Relaxed crystal structures

MnRhGe (Pnma), relaxed in PBE:
{"group": "Pnma", "cell": {"a": 6.005, "b": 3.927, "c": 7.497}, "sites": [["Mn", "4c", 0.0372, 0.25, 0.1927], ["Rh", "4c", 0.1624, 0.25, 0.5661], ["Ge", "4c", 0.2511, 0.25, 0.8832]]}
